Relaxed crystal structures

Li3Cr3SiO8 (P2/m), relaxed in r2SCAN+U:
{"group": "P2/m", "cell": {"a": 4.941, "b": 5.705, "c": 5.06, "beta": 108.05}, "sites": [["Li", "1a", 0, 0, 0], ["Li", "2j", 0.5, 0.2647, 0], ["Cr", "1g", 0.5, 0, 0.5], ["Cr", "2k", 0, 0.2554, 0.5], ["Si", "1h", 0.5, 0.5, 0.5], ["O", "2m", 0.2324, 0, 0.7286], ["O", "2n", 0.2707, 0.5, 0.707], ["O", "4o", 0.2818, 0.2675, 0.2918]]}

NaLiCrO3 (Cc), relaxed in r2SCAN+U:
{"group": "Cc", "cell": {"a": 9.9, "b": 6.001, "c": 5.378, "beta": 121.55}, "sites": [["Cr", "4a", 0, 0.0813, 0.25], ["Li", "4a", 0.3524, 0.0761, 0.8733], ["Na", "4a", 0.6665, 0.1004, 0.5454], ["O", "4a", -0.0184, 0.3696, 0.1978], ["O", "4a", 0.1409, -0.0343, 0.5986], ["O", "4a", -0.1332, -0.0885, -0.0593]]}
